Relaxed structures: P4/nmm TmOI(001) on Pnma SrTa2O6(001)

6 cells of TmOI(001) on 1 of SrTa2O6(001), with [100] along [010]; the film is strained by −1.1% and −4.8% in the plane and +3.1% along its normal. The learned potential PET-MAD placed the film on the substrate, for up to three pairs of terminations. DFT then relaxed up to 6 Å on each side of the interface, with the rest of the substrate held and the rest of the film rigid, and the same atoms of each slab alone.

The interface (24 I, 108 O, 14 Sr, 28 Ta and 24 Tm atoms), relaxed in r2SCAN+rVV10:
198
Lattice="7.6219 0 0 0 11.0044 0 0 0 50.4" pbc="T T F"
O 3.934 0.218 6.54
O 7.494 0.217 6.54
O 1.905 9.257 6.851
O 3.982 3.354 6.989
O 7.449 3.351 6.986
O 5.716 9.223 7.376
Ta 0.06 9.558 7.509
Ta 3.753 9.558 7.51
Sr 1.907 5.902 7.693
Ta 3.825 1.732 7.767
Ta 7.607 1.731 7.767
O 1.904 1.527 7.875
Sr 5.717 4.84 7.975
O 5.715 1.452 8.336
O 0.263 7.701 8.329
O 3.546 7.703 8.329
O 0.224 10.488 9.052
O 3.588 10.488 9.053
O 0.261 5.182 9.237
O 3.55 5.183 9.238
O 0.241 2.304 9.734
O 3.566 2.304 9.734
O 5.716 6.854 9.684
Ta 3.864 7.095 10.22
Ta 7.575 7.096 10.22
O 5.717 3.938 10.333
Sr 5.716 10.75 10.303
O 1.906 7.097 10.508
Sr 1.905 0.522 10.622
Ta 0.034 3.92 10.696
Ta 3.782 3.919 10.695
O 1.906 4.041 11.266
O 4.197 8.655 11.255
O 7.237 8.655 11.254
O 4.046 5.788 11.683
O 7.387 5.788 11.682
O 4.075 0.266 12.055
O 7.357 0.266 12.055
O 4.194 3.161 12.498
O 7.239 3.161 12.498
O 1.905 9.575 12.49
O 1.905 1.617 13.097
Sr 1.905 5.937 13.065
Ta 0.03 9.436 13.067
Ta 3.781 9.436 13.067
Ta 3.841 1.568 13.492
Ta 7.592 1.568 13.492
Sr 5.716 5.067 13.494
O 5.716 9.388 13.462
O 5.716 1.429 14.069
O 0.383 7.843 14.061
O 3.428 7.843 14.061
O 0.264 10.739 14.504
O 3.547 10.739 14.504
O 0.264 5.237 14.859
O 3.547 5.237 14.859
O 0.383 2.341 15.302
O 3.428 2.341 15.302
O 5.716 6.931 15.294
O 5.716 3.886 15.901
Ta 3.841 7.07 15.871
Ta 7.592 7.07 15.871
Sr 5.716 10.569 15.869
Sr 1.905 0.435 16.298
Ta 0.03 3.934 16.296
Ta 3.781 3.934 16.296
O 1.905 7.119 16.266
O 1.905 4.073 16.873
O 4.194 8.664 16.865
O 7.239 8.664 16.865
O 4.075 5.768 17.308
O 7.357 5.768 17.308
O 4.075 0.266 17.664
O 7.357 0.266 17.664
O 4.194 3.161 18.106
O 7.239 3.161 18.106
O 1.905 9.575 18.098
O 1.905 1.617 18.705
Sr 1.905 5.937 18.673
Ta 0.03 9.436 18.676
Ta 3.781 9.436 18.676
Ta 3.841 1.568 19.1
Ta 7.592 1.568 19.1
Sr 5.716 5.067 19.102
O 5.716 9.388 19.07
O 5.716 1.429 19.677
O 0.383 7.843 19.669
O 3.428 7.843 19.669
O 0.264 10.739 20.112
O 3.547 10.739 20.112
O 0.238 5.235 20.493
O 3.572 5.235 20.494
O 0.393 2.358 20.91
O 3.418 2.358 20.911
O 5.715 6.978 20.921
Ta 3.835 7.084 21.479
Ta 7.594 7.083 21.476
Sr 5.716 10.485 21.504
O 5.717 3.881 21.619
Sr 1.906 0.303 21.846
Ta 0.046 3.92 21.945
Ta 3.767 3.921 21.944
O 1.904 7.081 21.874
O 4.067 8.704 22.441
O 7.358 8.704 22.437
O 1.906 4.146 22.478
O 4.079 5.811 22.941
O 7.354 5.81 22.939
O 4.045 0.473 23.104
O 7.389 0.474 23.103
O 4.079 3.288 23.818
O 7.357 3.287 23.817
O 1.901 9.596 23.805
Sr 1.903 6.107 24.233
O 5.711 9.466 24.344
Ta 0.015 9.286 24.377
Ta 3.781 9.289 24.382
Sr 5.718 5.089 24.538
Ta 3.873 1.442 24.617
Ta 7.569 1.44 24.618
O 1.909 1.757 24.67
O 5.722 1.73 25.228
O 0.211 7.686 25.182
O 3.581 7.692 25.191
O 0.127 10.798 25.631
O 3.673 10.804 25.635
I 1.763 5.348 28.09
I 5.574 5.306 28.095
I 1.708 1.682 28.193
I 1.772 9.024 28.207
I 5.583 8.992 28.183
I 5.517 1.641 28.292
Tm 3.644 3.478 30.099
Tm 7.459 3.478 30.098
Tm 3.647 7.201 30.072
Tm 7.469 7.201 30.072
Tm 3.649 10.823 30.105
Tm 7.458 10.823 30.102
O 5.558 7.168 31.139
O 3.643 1.663 31.244
O 7.46 1.663 31.241
O 1.741 3.501 31.163
O 5.553 3.505 31.167
O 3.649 5.341 31.184
O 7.462 5.341 31.184
O 1.746 7.17 31.152
O 3.651 8.996 31.246
O 7.463 8.996 31.244
O 1.742 10.835 31.185
O 5.554 10.827 31.193
Tm 1.74 1.663 32.314
Tm 5.552 1.663 32.308
Tm 1.744 5.34 32.278
Tm 5.555 5.343 32.277
Tm 1.745 8.999 32.31
Tm 5.557 8.992 32.309
I 3.649 3.499 34.21
I 7.46 3.499 34.21
I 3.649 7.167 34.21
I 7.46 7.167 34.21
I 3.649 10.835 34.21
I 7.46 10.835 34.21
I 1.742 1.665 37.56
I 5.553 1.665 37.56
I 1.742 5.333 37.56
I 5.553 5.333 37.56
I 1.742 9.002 37.56
I 5.553 9.002 37.56
Tm 3.648 3.499 39.486
Tm 7.459 3.499 39.486
Tm 3.648 7.167 39.486
Tm 7.459 7.167 39.486
Tm 3.648 10.835 39.486
Tm 7.459 10.835 39.486
O 1.744 3.497 40.608
O 5.555 3.497 40.608
O 1.744 7.165 40.608
O 5.555 7.165 40.608
O 1.744 10.833 40.608
O 5.555 10.833 40.608
O 3.649 1.663 40.669
O 7.46 1.663 40.669
O 3.649 5.332 40.669
O 7.46 5.332 40.669
O 3.649 9 40.669
O 7.46 9 40.669
Tm 1.743 1.663 41.798
Tm 5.554 1.663 41.798
Tm 1.743 5.331 41.798
Tm 5.554 5.331 41.798
Tm 1.743 8.999 41.798
Tm 5.554 8.999 41.798
I 3.649 3.498 43.745
I 7.46 3.498 43.745
I 3.649 7.166 43.745
I 7.46 7.166 43.745
I 3.649 10.834 43.745
I 7.46 10.834 43.745

The strained slab of P4/nmm TmOI(001) alone (24 I, 24 O and 24 Tm atoms), relaxed in r2SCAN+rVV10:
72
Lattice="7.6219 0 0 0 11.0044 0 0 0 28.8" pbc="T T F"
I 1.742 1.668 6.691
I 5.553 1.668 6.691
I 1.742 5.337 6.691
I 5.553 5.337 6.691
I 1.742 9.005 6.691
I 5.553 9.005 6.691
Tm 3.647 3.502 8.607
Tm 7.458 3.502 8.607
Tm 3.647 7.171 8.607
Tm 7.458 7.171 8.607
Tm 3.647 10.839 8.607
Tm 7.458 10.839 8.607
O 3.647 1.668 9.74
O 7.458 1.668 9.74
O 1.742 3.503 9.682
O 5.553 3.503 9.682
O 3.647 5.337 9.74
O 7.458 5.337 9.74
O 1.742 7.171 9.682
O 5.553 7.171 9.682
O 3.647 9.005 9.74
O 7.458 9.005 9.74
O 1.742 10.839 9.682
O 5.553 10.839 9.682
Tm 1.742 1.668 10.816
Tm 5.553 1.668 10.816
Tm 1.742 5.337 10.816
Tm 5.553 5.337 10.816
Tm 1.742 9.005 10.816
Tm 5.553 9.005 10.816
I 3.648 3.503 12.734
I 7.459 3.503 12.734
I 3.648 7.171 12.734
I 7.459 7.171 12.734
I 3.648 10.839 12.734
I 7.459 10.839 12.734
I 1.741 1.669 16.084
I 5.552 1.669 16.084
I 1.741 5.337 16.084
I 5.552 5.337 16.084
I 1.741 9.005 16.084
I 5.552 9.005 16.084
Tm 3.647 3.502 18.01
Tm 7.458 3.502 18.01
Tm 3.647 7.17 18.01
Tm 7.458 7.17 18.01
Tm 3.647 10.838 18.01
Tm 7.458 10.838 18.01
O 1.742 3.5 19.132
O 5.553 3.5 19.132
O 1.742 7.168 19.132
O 5.553 7.168 19.132
O 1.742 10.836 19.132
O 5.553 10.836 19.132
O 3.647 1.667 19.194
O 7.458 1.667 19.194
O 3.647 5.335 19.194
O 7.458 5.335 19.194
O 3.647 9.003 19.194
O 7.458 9.003 19.194
Tm 1.742 1.666 20.323
Tm 5.553 1.666 20.323
Tm 1.742 5.334 20.323
Tm 5.553 5.334 20.323
Tm 1.742 9.002 20.323
Tm 5.553 9.002 20.323
I 3.648 3.501 22.269
I 7.459 3.501 22.269
I 3.648 7.169 22.269
I 7.459 7.169 22.269
I 3.648 10.837 22.269
I 7.459 10.837 22.269
